Relaxed structures from a DFT study of Ag on Hf's site in HfO2 (P21/c)

They can include metastable forms and reference structures, such as a clean host or a free molecule. Learned potentials proposed many of the starting structures, and made any amorphous part.

A periodic cell (AgHf47O96, charge -1), relaxed in HSE06:
144
Lattice="-4.2463 10.3485 -5.2284 4.2463 10.3485 5.2284 11.134 -5.1742 -5.2284" pbc="T T T"
Hf 7.879 2.423 -8.914
Hf 7.791 7.544 -8.936
O 6.194 6.442 -7.963
O 6.681 3.945 -7.738
O 6.67 9.102 -7.721
O 3.39 6.889 -7.051
O 8.45 1.809 -6.952
O 8.482 6.941 -7.024
Hf 5.13 2.8 -6.762
Hf -0.01 7.982 -6.76
Hf 5.099 7.984 -6.756
Hf 7.331 0.204 -6.299
Hf 2.211 5.397 -6.303
Hf 7.293 5.423 -6.333
Hf 2.203 10.562 -6.318
Hf 7.341 10.557 -6.297
Ag 9.948 2.75 -6.1
O 9.076 4.48 -6.092
O -1.157 9.524 -6.093
O 9.057 -0.875 -6.034
O 3.939 4.301 -6.036
O 3.939 9.493 -6.044
O 9.063 9.489 -6.016
O 0.629 6.503 -5.367
O 10.886 -3.855 -5.343
O 10.933 1.218 -5.316
O 5.764 1.334 -5.325
O 5.751 6.526 -5.342
O 10.891 6.501 -5.338
O 0.66 11.696 -5.345
O 5.775 11.691 -5.341
O 10.906 11.68 -5.341
O 1.13 9.005 -5.177
O 6.253 3.853 -5.123
O 6.246 9.028 -5.11
O 8.088 0.868 -4.413
O 2.963 6.057 -4.442
O 8.059 6.067 -4.419
O -2.166 11.244 -4.434
O 2.959 11.225 -4.436
O 8.09 11.228 -4.416
Hf 9.801 -0.245 -4.129
Hf 4.655 4.969 -4.147
Hf 9.776 5.023 -4.121
Hf -0.435 10.096 -4.118
Hf 4.662 10.132 -4.139
Hf 9.825 10.152 -4.134
Hf 9.804 15.303 -4.149
Hf 12.058 2.337 -3.668
Hf 6.894 2.376 -3.699
Hf 12.045 7.539 -3.71
Hf 1.723 7.57 -3.666
Hf 6.892 7.569 -3.69
Hf 1.76 12.715 -3.703
Hf 6.9 12.723 -3.693
O -1.628 8.648 -3.581
O 8.61 -1.731 -3.422
O 3.492 3.459 -3.421
O 8.62 3.47 -3.445
O 3.539 8.609 -3.433
O 8.623 8.648 -3.412
O -1.643 13.832 -3.407
O 3.49 13.8 -3.422
O 8.619 13.806 -3.412
O 0.339 6.299 -2.788
O 5.327 1.253 -2.727
O 10.456 1.258 -2.723
O 5.344 6.426 -2.726
O 10.447 6.446 -2.726
O 0.162 11.648 -2.724
O 5.329 11.602 -2.725
O 10.485 11.601 -2.701
O 5.328 16.773 -2.738
O 0.861 9.204 -2.631
O 5.813 -1.254 -2.527
O 0.687 3.845 -2.482
O 5.808 3.915 -2.501
O 10.925 3.93 -2.493
O 5.827 9.101 -2.492
O 10.941 9.091 -2.501
O 0.68 14.275 -2.498
O 5.799 14.263 -2.496
O 2.518 1.721 -1.818
O 7.643 1.724 -1.821
O 12.778 1.702 -1.805
O 2.554 6.886 -1.808
O 7.647 6.895 -1.807
O 12.765 6.876 -1.816
O 2.508 12.044 -1.823
O 7.647 12.065 -1.806
O 2.503 17.249 -1.798
Hf -0.89 2.787 -1.52
Hf 4.235 2.8 -1.527
Hf 9.363 2.803 -1.533
Hf 4.236 7.982 -1.534
Hf 9.361 7.987 -1.531
Hf 4.223 13.147 -1.53
Hf -0.897 13.153 -1.525
Hf 1.354 0.212 -1.083
Hf 1.347 5.391 -1.144
Hf 6.46 5.391 -1.088
Hf 11.587 5.384 -1.082
Hf 1.306 10.531 -1.147
Hf 6.46 10.568 -1.081
Hf 1.338 15.736 -1.076
O 3.064 4.297 -0.805
O 8.185 4.307 -0.812
O 13.295 4.283 -0.796
O 3.051 9.471 -0.801
O 8.184 9.485 -0.803
O 3.052 14.645 -0.817
O 4.899 6.51 -0.113
O 10.014 6.509 -0.117
O 4.881 11.68 -0.112
O 0.234 3.823 0.119
O 10.489 3.844 0.12
O 5.372 3.851 0.116
O 0.198 8.982 0.14
O 5.368 9.021 0.118
O 10.496 9.021 0.105
O 0.24 14.184 0.114
O 5.371 14.186 0.114
O 0.234 19.368 0.104
O 7.2 6.038 0.806
O 12.326 6.04 0.8
O 2.091 6.055 0.786
O 2.053 11.189 0.8
O 7.198 11.213 0.808
O 2.066 16.352 0.836
Hf 3.798 4.961 1.084
Hf 8.916 4.954 1.089
Hf 3.781 10.13 1.082
Hf 8.916 10.132 1.089
Hf 3.813 15.305 1.097
Hf 6.017 7.547 1.528
Hf 11.136 7.537 1.523
Hf 6.013 12.716 1.533
O 2.605 8.633 1.826
O 7.747 8.614 1.79
O 2.626 13.782 1.81
O 4.444 6.431 2.499
O 4.447 11.58 2.502
O 4.928 9.081 2.728
Hf 3.375 7.973 3.716

A periodic cell (AgHf47O96, charge -2, net moment 1 μB), relaxed in HSE06:
144
Lattice="-4.2463 10.3485 -5.2284 4.2463 10.3485 5.2284 11.134 -5.1742 -5.2284" pbc="T T T"
Hf 7.788 7.543 -8.934
O 6.194 6.444 -7.969
O 6.674 3.939 -7.738
O 6.671 9.112 -7.728
O 8.397 1.713 -7.051
O 3.391 6.887 -7.047
O 8.472 6.969 -7.018
Hf 5.129 2.797 -6.767
Hf -0.006 7.982 -6.76
Hf 5.106 7.981 -6.762
Hf 7.328 0.206 -6.317
Ag 10.045 2.727 -6.338
Hf 2.211 5.395 -6.301
Hf 7.323 5.416 -6.314
Hf 2.203 10.56 -6.318
Hf 7.335 10.57 -6.306
O -1.155 9.525 -6.096
O 9.058 -0.881 -6.025
O 3.932 4.299 -6.033
O 9.057 4.52 -6.047
O 3.936 9.488 -6.042
O 9.059 9.499 -6.026
O 0.631 6.503 -5.362
O 10.881 -3.864 -5.347
O 5.761 1.329 -5.331
O 5.742 6.528 -5.336
O 10.899 6.526 -5.337
O 0.657 11.691 -5.344
O 5.762 11.69 -5.333
O 10.905 11.682 -5.344
O 10.994 1.185 -5.228
O 1.129 9.001 -5.174
O 6.244 3.846 -5.12
O 6.246 9.029 -5.114
O 8.081 0.863 -4.42
O 2.961 6.052 -4.438
O 8.046 6.07 -4.387
O -2.168 11.242 -4.433
O 2.955 11.217 -4.433
O 8.073 11.231 -4.422
Hf 9.784 4.981 -4.161
Hf 9.814 -0.221 -4.138
Hf 4.66 4.969 -4.149
Hf -0.441 10.091 -4.119
Hf 4.663 10.128 -4.14
Hf 9.808 10.15 -4.138
Hf 9.803 15.303 -4.147
Hf 6.901 2.371 -3.706
Hf 12.041 2.358 -3.695
Hf 12.038 7.538 -3.713
Hf 1.727 7.564 -3.665
Hf 6.887 7.565 -3.691
Hf 1.758 12.705 -3.695
Hf 6.892 12.724 -3.69
Hf 12.101 12.744 -3.692
O -1.649 8.649 -3.595
O 8.611 -1.731 -3.42
O 3.493 3.458 -3.418
O 8.616 3.46 -3.432
O 3.538 8.603 -3.433
O 8.615 8.648 -3.411
O -1.64 13.832 -3.412
O 3.489 13.794 -3.424
O 8.603 13.817 -3.41
O 0.332 6.301 -2.775
O 5.327 1.252 -2.729
O 10.444 1.266 -2.701
O 5.338 6.424 -2.722
O 10.449 6.438 -2.733
O 0.155 11.638 -2.721
O 5.323 11.599 -2.725
O 10.394 11.597 -2.726
O 5.33 16.774 -2.737
O 0.854 9.195 -2.632
O 5.814 -1.254 -2.524
O 0.689 3.849 -2.476
O 5.807 3.916 -2.501
O 10.921 3.916 -2.481
O 5.82 9.104 -2.491
O 10.937 9.089 -2.506
O 0.685 14.269 -2.497
O 5.791 14.264 -2.492
O 2.52 1.72 -1.815
O 7.636 1.721 -1.817
O 12.777 1.706 -1.813
O 2.552 6.888 -1.806
O 7.635 6.907 -1.792
O 12.765 6.871 -1.819
O 2.506 12.042 -1.824
O 7.631 12.074 -1.801
O 2.514 17.247 -1.803
Hf -0.891 2.789 -1.517
Hf 4.238 2.8 -1.525
Hf 9.361 2.801 -1.53
Hf 4.235 7.98 -1.53
Hf 9.361 7.977 -1.534
Hf 4.215 13.14 -1.528
Hf -0.899 13.157 -1.524
Hf 1.349 0.209 -1.082
Hf 1.344 5.396 -1.107
Hf 6.461 5.389 -1.088
Hf 11.58 5.382 -1.092
Hf 1.292 10.513 -1.122
Hf 6.46 10.568 -1.08
Hf 1.34 15.737 -1.079
O 3.067 4.293 -0.799
O 8.182 4.309 -0.808
O 13.285 4.281 -0.795
O 3.064 9.48 -0.805
O 8.185 9.489 -0.808
O 3.053 14.641 -0.817
O 4.909 6.511 -0.113
O 10.008 6.497 -0.121
O 4.89 11.684 -0.111
O 0.24 3.798 0.116
O 5.38 3.844 0.114
O 10.485 3.842 0.125
O 5.373 9.021 0.119
O 10.481 9.001 0.109
O 0.239 14.197 0.114
O 5.369 14.188 0.121
O 0.222 19.374 0.096
O 0.3 9.06 0.183
O 7.2 6.034 0.813
O 12.323 6.042 0.795
O 2.153 6.089 0.79
O 2.088 11.23 0.794
O 7.2 11.211 0.811
O 2.077 16.359 0.807
Hf 3.805 4.961 1.086
Hf 8.915 4.952 1.092
Hf 3.782 10.133 1.081
Hf 8.921 10.13 1.085
Hf 3.812 15.303 1.102
Hf 6.02 7.548 1.529
Hf 11.145 7.538 1.522
Hf 6.015 12.719 1.538
O 2.62 8.641 1.829
O 7.751 8.613 1.788
O 2.619 13.799 1.82
O 4.458 6.429 2.504
O 4.452 11.58 2.504
O 4.939 9.08 2.73
Hf 3.365 7.977 3.708

A periodic cell (AgHf47O96, charge -3), relaxed in HSE06:
144
Lattice="-4.2463 10.3485 -5.2284 4.2463 10.3485 5.2284 11.134 -5.1742 -5.2284" pbc="T T T"
Hf 7.784 7.543 -8.934
O 6.197 6.447 -7.974
O 6.671 3.937 -7.745
O 6.676 9.118 -7.733
O 8.297 1.676 -7.087
O 3.392 6.887 -7.045
O 8.475 6.973 -7.019
Hf 5.134 2.789 -6.773
Hf -0.004 7.984 -6.766
Hf 5.116 7.975 -6.77
Hf 7.323 0.206 -6.32
Hf 2.215 5.392 -6.306
Hf 7.363 5.397 -6.295
Hf 2.206 10.558 -6.324
Hf 7.33 10.578 -6.312
O -1.128 9.561 -6.138
O 9.06 -0.881 -6.02
O 3.931 4.297 -6.033
O 9.058 4.512 -6.01
O 3.94 9.488 -6.049
O 9.055 9.504 -6.033
O 0.64 6.503 -5.375
O 10.88 -3.864 -5.346
O 5.75 1.324 -5.326
O 5.742 6.525 -5.334
O 10.902 6.547 -5.337
O 0.658 11.692 -5.344
O 5.751 11.688 -5.323
O 10.91 11.684 -5.338
O 11.016 1.183 -5.163
O 1.136 8.997 -5.19
O 6.243 3.838 -5.119
O 6.246 9.027 -5.118
O 8.063 0.845 -4.404
O 2.971 6.051 -4.445
O 8.037 6.07 -4.362
O -2.165 11.246 -4.436
O 2.952 11.209 -4.432
O 8.054 11.228 -4.426
Hf 9.791 4.944 -4.183
Hf 4.671 4.967 -4.157
Hf 9.822 -0.195 -4.143
Hf -0.431 10.106 -4.142
Hf 4.666 10.128 -4.144
Hf 9.793 10.147 -4.138
Hf 9.805 15.303 -4.145
Hf 6.907 2.366 -3.709
Hf 12.027 2.382 -3.702
Hf 12.033 7.537 -3.713
Hf 1.749 7.561 -3.684
Hf 6.881 7.56 -3.693
O -1.648 8.642 -3.704
Hf 1.756 12.7 -3.688
Hf 6.888 12.725 -3.684
Hf 12.095 12.726 -3.682
O 8.618 -1.738 -3.422
O 8.614 3.45 -3.416
O 3.496 3.459 -3.42
O 3.554 8.591 -3.445
O 8.609 8.643 -3.412
O -1.642 13.839 -3.416
O 3.489 13.785 -3.428
O 8.589 13.827 -3.407
O 0.376 6.27 -2.807
O 5.323 1.253 -2.728
O 10.43 1.271 -2.674
O 5.334 6.423 -2.72
O 10.453 6.431 -2.733
O 0.901 9.225 -2.672
O 0.144 11.642 -2.722
O 5.315 11.598 -2.722
O 10.291 11.591 -2.746
O 5.334 16.776 -2.741
O 5.819 -1.251 -2.529
O 0.686 3.842 -2.47
O 5.807 3.919 -2.501
O 5.819 9.109 -2.489
O 10.933 9.085 -2.51
O 0.688 14.269 -2.497
O 5.782 14.266 -2.487
O 10.912 3.899 -2.446
O 2.516 1.736 -1.807
O 7.624 1.726 -1.807
O 12.78 1.707 -1.815
O 2.551 6.901 -1.808
O 7.625 6.915 -1.779
O 12.768 6.865 -1.821
O 2.501 12.041 -1.824
O 7.611 12.089 -1.79
O 2.516 17.253 -1.798
Hf -0.892 2.794 -1.512
Hf 4.236 2.808 -1.526
Hf 9.355 2.799 -1.518
Ag -0.878 7.901 -1.466
Hf 4.236 7.982 -1.528
Hf 9.361 7.97 -1.536
Hf 4.21 13.13 -1.528
Hf -0.898 13.161 -1.524
Hf 1.349 0.209 -1.084
Hf 1.335 5.415 -1.081
Hf 6.46 5.389 -1.086
Hf 11.574 5.38 -1.094
Hf 1.281 10.502 -1.098
Hf 6.461 10.569 -1.077
Hf 1.339 15.738 -1.076
O 3.064 4.304 -0.8
O 8.177 4.313 -0.801
O 13.277 4.277 -0.791
O 3.072 9.486 -0.807
O 8.186 9.495 -0.815
O 3.055 14.638 -0.823
O 4.915 6.516 -0.113
O 10.003 6.486 -0.124
O 4.897 11.687 -0.109
O 0.246 3.793 0.113
O 5.378 3.843 0.113
O 10.477 3.839 0.139
O 5.376 9.022 0.121
O 10.461 8.978 0.112
O 0.239 14.207 0.113
O 5.371 14.186 0.122
O 0.212 19.382 0.089
O 0.389 9.155 0.288
O 7.192 6.025 0.824
O 12.321 6.042 0.792
O 2.192 6.126 0.783
O 7.196 11.203 0.823
O 2.127 11.276 0.782
O 2.085 16.351 0.801
Hf 3.804 4.967 1.086
Hf 8.913 4.953 1.097
Hf 3.783 10.137 1.082
Hf 8.923 10.128 1.083
Hf 3.812 15.289 1.096
Hf 6.02 7.55 1.532
Hf 11.153 7.539 1.519
Hf 6.016 12.722 1.544
O 2.639 8.648 1.84
O 7.76 8.599 1.775
O 2.614 13.806 1.828
O 4.465 6.428 2.511
O 4.459 11.575 2.509
O 4.954 9.078 2.734
Hf 3.364 7.981 3.71

A periodic cell (AgHf47O96, charge -1), relaxed in DD-r2SCAN (22% exact exchange):
144
Lattice="-4.2408 10.328 -5.2028 4.2408 10.328 5.2028 11.0645 -5.164 -5.2028" pbc="T T T"
Hf 7.813 2.417 -8.875
Hf 7.724 7.531 -8.891
O 6.133 6.425 -7.918
O 6.634 3.936 -7.707
O 6.621 9.084 -7.689
O 3.338 6.895 -6.998
O 8.406 6.946 -6.97
O 8.378 1.822 -6.909
Hf 5.086 2.79 -6.729
Hf -0.03 7.963 -6.723
Hf 5.056 7.964 -6.722
Hf 7.278 0.202 -6.271
Hf 2.179 5.383 -6.271
Hf 7.239 5.405 -6.303
Hf 2.171 10.537 -6.287
Hf 7.284 10.533 -6.267
Ag 9.887 2.75 -6.083
O 9.032 4.485 -6.091
O -1.152 9.531 -6.085
O 9.009 -0.853 -6.023
O 3.916 4.313 -6.024
O 3.915 9.492 -6.031
O 9.014 9.492 -6.006
O 10.811 -3.845 -5.311
O 10.858 1.221 -5.284
O 5.714 1.332 -5.295
O 0.602 6.492 -5.331
O 5.702 6.512 -5.311
O 10.815 6.491 -5.305
O 0.633 11.673 -5.312
O 5.724 11.668 -5.309
O 10.83 11.66 -5.308
O 1.115 8.985 -5.151
O 6.214 3.842 -5.104
O 6.205 9.006 -5.09
O 8.025 0.85 -4.38
O 2.92 6.026 -4.4
O 7.993 6.029 -4.381
O -2.185 11.195 -4.39
O 2.917 11.184 -4.397
O 8.022 11.184 -4.376
Hf 9.742 -0.241 -4.109
Hf 4.621 4.962 -4.126
Hf 9.72 5.013 -4.102
Hf -0.444 10.079 -4.096
Hf 4.626 10.113 -4.117
Hf 9.765 10.134 -4.113
Hf 9.745 15.275 -4.129
Hf 11.984 2.337 -3.652
Hf 6.847 2.374 -3.683
Hf 11.972 7.527 -3.691
Hf 6.847 7.554 -3.674
Hf 1.739 12.693 -3.684
Hf 6.852 12.7 -3.675
Hf 1.695 7.556 -3.643
O -1.605 8.593 -3.597
O 8.571 -1.747 -3.423
O 3.479 3.43 -3.423
O 8.582 3.444 -3.448
O 3.517 8.574 -3.431
O 8.584 8.608 -3.414
O -1.631 13.781 -3.409
O 3.477 13.752 -3.422
O 8.581 13.757 -3.413
O 0.313 6.289 -2.763
O 5.287 1.248 -2.708
O 10.39 1.252 -2.705
O 5.302 6.411 -2.708
O 10.38 6.428 -2.707
O 0.148 11.621 -2.705
O 5.288 11.576 -2.706
O 10.419 11.575 -2.684
O 5.286 16.738 -2.717
O 0.844 9.185 -2.612
O 5.783 -1.251 -2.517
O 0.681 3.842 -2.476
O 5.778 3.909 -2.495
O 10.871 3.922 -2.488
O 5.794 9.084 -2.486
O 10.885 9.073 -2.494
O 0.675 14.248 -2.491
O 5.77 14.237 -2.489
O 2.483 1.74 -1.789
O 7.587 1.738 -1.796
O 12.694 1.721 -1.778
O 2.518 6.892 -1.778
O 7.589 6.9 -1.781
O 12.68 6.884 -1.787
O 2.476 12.04 -1.795
O 7.59 12.06 -1.779
O 2.469 17.237 -1.769
Hf -0.889 2.777 -1.513
Hf 4.21 2.791 -1.518
Hf 9.313 2.793 -1.526
Hf 4.209 7.962 -1.526
Hf 9.312 7.967 -1.522
Hf -0.898 13.123 -1.516
Hf 4.199 13.118 -1.521
Hf 1.342 0.207 -1.078
Hf 1.331 5.376 -1.134
Hf 6.422 5.376 -1.083
Hf 11.524 5.37 -1.077
Hf 1.293 10.508 -1.137
Hf 6.422 10.543 -1.076
Hf 1.326 15.7 -1.071
O 3.061 4.309 -0.82
O 8.156 4.318 -0.826
O 13.241 4.296 -0.811
O 3.048 9.474 -0.814
O 8.155 9.486 -0.817
O 3.049 14.638 -0.831
O 4.867 6.498 -0.108
O 9.957 6.497 -0.111
O 4.85 11.658 -0.106
O 0.24 3.814 0.113
O 5.352 3.839 0.11
O 10.444 3.833 0.114
O 0.207 8.965 0.132
O 5.347 8.999 0.112
O 10.451 9.001 0.1
O 0.243 14.154 0.108
O 5.35 14.156 0.11
O 0.239 19.328 0.098
O 2.068 6.02 0.804
O 7.152 6.005 0.821
O 12.252 6.007 0.814
O 2.027 11.144 0.819
O 7.15 11.168 0.823
O 2.037 16.292 0.851
Hf 8.876 4.947 1.085
Hf 3.783 4.953 1.079
Hf 3.766 10.113 1.077
Hf 8.876 10.114 1.085
Hf 3.796 15.279 1.095
Hf 5.991 7.535 1.521
Hf 11.084 7.525 1.516
Hf 5.986 12.694 1.525
O 2.613 8.593 1.798
O 7.729 8.574 1.763
O 2.632 13.731 1.781
O 4.423 6.415 2.493
O 4.425 11.555 2.496
O 4.917 9.065 2.71
Hf 3.369 7.954 3.697

A periodic cell (AgHf47O96, charge -2, net moment 1 μB), relaxed in DD-r2SCAN (22% exact exchange):
144
Lattice="-4.2408 10.328 -5.2028 4.2408 10.328 5.2028 11.0645 -5.164 -5.2028" pbc="T T T"
Hf 7.722 7.531 -8.889
O 6.135 6.428 -7.924
O 6.627 3.932 -7.708
O 6.624 9.095 -7.696
O 8.32 1.735 -7.001
O 3.34 6.894 -6.994
O 8.395 6.976 -6.964
Hf 5.086 2.788 -6.734
Hf -0.026 7.964 -6.724
Hf 5.064 7.962 -6.729
Hf 7.274 0.205 -6.289
Ag 9.988 2.727 -6.332
Hf 2.18 5.381 -6.27
Hf 7.271 5.398 -6.285
Hf 2.173 10.536 -6.287
Hf 7.28 10.546 -6.277
O -1.149 9.531 -6.088
O 9.012 -0.857 -6.016
O 3.91 4.311 -6.022
O 9.015 4.526 -6.043
O 3.913 9.488 -6.03
O 9.013 9.502 -6.016
O 10.808 -3.852 -5.315
O 5.711 1.328 -5.301
O 0.606 6.493 -5.328
O 5.695 6.515 -5.305
O 10.825 6.516 -5.304
O 0.631 11.668 -5.311
O 5.712 11.668 -5.302
O 10.83 11.662 -5.312
O 10.918 1.19 -5.201
O 6.206 3.836 -5.102
O 1.115 8.982 -5.149
O 6.206 9.007 -5.095
O 8.016 0.844 -4.384
O 2.919 6.021 -4.397
O -2.186 11.195 -4.389
O 2.916 11.176 -4.395
O 8.006 11.186 -4.383
O 7.981 6.031 -4.348
Hf 9.755 -0.216 -4.118
Hf 4.628 4.962 -4.129
Hf 9.728 4.97 -4.143
Hf -0.449 10.076 -4.098
Hf 4.629 10.11 -4.119
Hf 9.749 10.132 -4.119
Hf 9.745 15.276 -4.127
Hf 6.856 2.37 -3.69
Hf 11.968 2.357 -3.68
Hf 6.843 7.55 -3.676
Hf 11.966 7.527 -3.694
Hf 1.739 12.683 -3.677
Hf 6.846 12.701 -3.673
Hf 12.029 12.72 -3.677
Hf 1.702 7.551 -3.644
O -1.626 8.597 -3.608
O 8.574 -1.747 -3.422
O 3.482 3.43 -3.42
O 8.579 3.433 -3.435
O 3.518 8.569 -3.432
O 8.578 8.608 -3.415
O 3.477 13.747 -3.425
O -1.626 13.78 -3.414
O 8.566 13.768 -3.412
O 0.307 6.293 -2.751
O 5.287 1.247 -2.711
O 10.379 1.261 -2.683
O 5.297 6.41 -2.705
O 10.384 6.42 -2.715
O 0.144 11.612 -2.702
O 5.283 11.574 -2.706
O 10.33 11.57 -2.709
O 5.289 16.739 -2.716
O 0.839 9.176 -2.615
O 5.785 -1.249 -2.515
O 0.683 3.847 -2.471
O 5.779 3.911 -2.495
O 10.867 3.909 -2.475
O 5.789 9.087 -2.485
O 10.882 9.072 -2.499
O 0.681 14.243 -2.49
O 5.764 14.238 -2.485
O 2.487 1.739 -1.786
O 7.58 1.737 -1.792
O 12.694 1.725 -1.785
O 2.518 6.894 -1.778
O 7.578 6.912 -1.767
O 12.683 6.88 -1.79
O 2.476 12.039 -1.796
O 7.575 12.07 -1.775
O 2.481 17.235 -1.774
Hf -0.889 2.781 -1.51
Hf 4.214 2.792 -1.517
Hf 9.312 2.792 -1.523
Hf 4.21 7.961 -1.523
Hf 9.313 7.958 -1.526
Hf -0.898 13.127 -1.516
Hf 4.193 13.112 -1.519
Hf 1.339 0.206 -1.077
Hf 1.329 5.382 -1.099
Hf 6.425 5.375 -1.084
Hf 11.518 5.368 -1.087
Hf 1.283 10.491 -1.113
Hf 6.424 10.543 -1.076
Hf 1.329 15.702 -1.074
O 3.065 4.306 -0.813
O 8.154 4.32 -0.821
O 13.233 4.294 -0.81
O 3.062 9.483 -0.818
O 8.157 9.489 -0.823
O 3.052 14.634 -0.832
O 4.878 6.499 -0.108
O 9.953 6.487 -0.114
O 4.861 11.662 -0.105
O 0.248 3.792 0.11
O 5.362 3.833 0.108
O 10.44 3.832 0.119
O 5.354 9 0.112
O 10.437 8.982 0.103
O 0.243 14.166 0.107
O 5.349 14.158 0.116
O 0.228 19.334 0.09
O 0.306 9.04 0.175
O 7.152 6.001 0.827
O 12.251 6.009 0.809
O 2.13 6.053 0.808
O 2.067 11.188 0.81
O 7.153 11.167 0.826
O 2.05 16.301 0.822
Hf 8.877 4.946 1.088
Hf 3.793 4.953 1.081
Hf 3.77 10.116 1.077
Hf 8.882 10.112 1.081
Hf 3.796 15.278 1.099
Hf 5.995 7.536 1.521
Hf 11.093 7.526 1.514
Hf 5.989 12.697 1.529
O 2.628 8.603 1.801
O 7.734 8.574 1.762
O 2.626 13.75 1.792
O 4.438 6.414 2.497
O 4.432 11.557 2.498
O 4.93 9.066 2.711
Hf 3.361 7.958 3.689

A periodic cell (AgHf47O96, charge -3), relaxed in DD-r2SCAN (22% exact exchange):
144
Lattice="-4.2408 10.328 -5.2028 4.2408 10.328 5.2028 11.0645 -5.164 -5.2028" pbc="T T T"
Hf 7.721 7.533 -8.89
O 6.141 6.433 -7.93
O 6.624 3.934 -7.716
O 6.63 9.102 -7.702
O 8.204 1.722 -7.02
O 3.344 6.895 -6.994
O 8.398 6.986 -6.964
Hf 5.095 2.781 -6.74
Hf -0.021 7.966 -6.729
Hf 5.076 7.957 -6.737
Hf 7.271 0.208 -6.293
Hf 2.187 5.38 -6.275
Hf 7.311 5.382 -6.268
Hf 2.178 10.535 -6.294
Hf 7.277 10.555 -6.283
O -1.12 9.569 -6.13
O 9.018 -0.85 -6.016
O 3.912 4.309 -6.023
O 9.022 4.534 -6.009
O 3.92 9.49 -6.039
O 9.012 9.508 -6.025
O 10.81 -3.851 -5.315
O 5.7 1.324 -5.295
O 0.617 6.492 -5.341
O 5.696 6.514 -5.305
O 10.832 6.538 -5.304
O 0.635 11.67 -5.311
O 5.704 11.668 -5.294
O 10.837 11.665 -5.307
O 1.125 8.979 -5.167
O 10.944 1.186 -5.14
O 6.208 3.829 -5.102
O 6.209 9.007 -5.099
O 7.997 0.822 -4.364
O 2.933 6.021 -4.407
O -2.181 11.195 -4.39
O 2.915 11.17 -4.396
O 7.989 11.183 -4.387
O 7.971 6.029 -4.322
Hf 9.736 4.937 -4.166
Hf 9.764 -0.19 -4.124
Hf 4.641 4.961 -4.137
Hf -0.435 10.089 -4.12
Hf 4.635 10.111 -4.124
Hf 9.737 10.13 -4.12
Hf 9.749 15.277 -4.125
Hf 6.863 2.365 -3.694
Hf 11.958 2.38 -3.686
Hf 1.727 7.548 -3.664
Hf 6.839 7.546 -3.678
Hf 11.964 7.527 -3.695
O -1.616 8.584 -3.723
Hf 1.74 12.679 -3.671
Hf 6.846 12.703 -3.668
Hf 12.029 12.706 -3.665
O 8.584 -1.755 -3.427
O 3.487 3.432 -3.422
O 8.579 3.423 -3.421
O 3.538 8.558 -3.444
O 8.574 8.603 -3.416
O 3.48 13.739 -3.428
O -1.624 13.787 -3.42
O 8.555 13.778 -3.41
O 0.358 6.259 -2.785
O 5.285 1.249 -2.709
O 10.368 1.266 -2.659
O 5.296 6.409 -2.703
O 10.39 6.415 -2.716
O 0.891 9.209 -2.658
O 0.135 11.616 -2.703
O 5.279 11.573 -2.704
O 10.23 11.56 -2.729
O 5.295 16.742 -2.72
O 5.792 -1.247 -2.521
O 0.685 3.839 -2.464
O 5.781 3.914 -2.496
O 5.791 9.093 -2.484
O 10.882 9.07 -2.503
O 0.687 14.244 -2.49
O 5.757 14.24 -2.481
O 10.86 3.893 -2.442
O 7.57 1.744 -1.783
O 12.699 1.726 -1.787
O 2.485 1.755 -1.778
O 2.521 6.907 -1.782
O 7.571 6.922 -1.754
O 12.687 6.876 -1.791
O 2.475 12.038 -1.798
O 7.56 12.084 -1.764
O 2.485 17.242 -1.766
Hf -0.888 2.787 -1.505
Hf 4.216 2.799 -1.519
Hf 9.309 2.792 -1.511
Ag -0.88 7.882 -1.46
Hf 4.214 7.964 -1.521
Hf 9.315 7.952 -1.529
Hf -0.895 13.131 -1.516
Hf 4.191 13.103 -1.52
Hf 1.342 0.205 -1.079
Hf 1.325 5.4 -1.076
Hf 6.427 5.376 -1.083
Hf 11.515 5.367 -1.089
Hf 1.274 10.481 -1.093
Hf 6.428 10.545 -1.073
Hf 1.33 15.704 -1.07
O 3.066 4.316 -0.815
O 8.152 4.326 -0.816
O 13.228 4.292 -0.807
O 3.072 9.488 -0.82
O 8.16 9.495 -0.828
O 3.056 14.633 -0.838
O 4.887 6.504 -0.109
O 9.949 6.477 -0.117
O 4.87 11.666 -0.104
O 0.254 3.787 0.107
O 5.363 3.832 0.106
O 10.435 3.831 0.132
O 5.36 9.001 0.115
O 10.421 8.961 0.105
O 0.246 14.176 0.106
O 5.354 14.156 0.116
O 0.222 19.342 0.085
O 0.393 9.13 0.274
O 7.147 5.993 0.838
O 12.25 6.009 0.807
O 2.171 6.09 0.801
O 2.108 11.234 0.798
O 7.151 11.159 0.838
O 2.057 16.289 0.824
Hf 8.877 4.947 1.092
Hf 3.796 4.959 1.081
Hf 3.773 10.12 1.078
Hf 8.886 10.111 1.08
Hf 3.8 15.263 1.092
Hf 5.997 7.538 1.524
Hf 11.103 7.529 1.51
Hf 5.993 12.7 1.536
O 7.744 8.56 1.75
O 2.648 8.611 1.812
O 2.626 13.755 1.799
O 4.448 6.414 2.503
O 4.44 11.552 2.502
O 4.946 9.064 2.715
Hf 3.362 7.963 3.691
